Relaxed surfaces of Ta2B2Al (Pmmn)

Miller indices refer to the conventional cell with roughly a = 3.3 Å, b = 3.1 Å, c = 11.5 Å. A slab's termination, or an adsorbate's site, needn't be the most stable one. Unless it was free, the lattice is the bulk crystal's, which may come from another functional.

A (001) slab (2 Al, 4 B and 4 Ta atoms), relaxed in r2SCAN:
10
Lattice="3.1413 0 0 0 3.2739 0 0 0 25.0758" pbc="T T F"
Al 0.785 2.455 7.535
Ta 2.356 0.818 9.089
B 0.785 2.455 9.876
B 2.356 2.455 10.876
Ta 0.785 0.818 11.631
Ta 2.356 2.455 13.445
B 0.785 0.818 14.2
B 2.356 0.818 15.2
Ta 0.785 2.455 15.986
Al 2.356 0.818 17.54
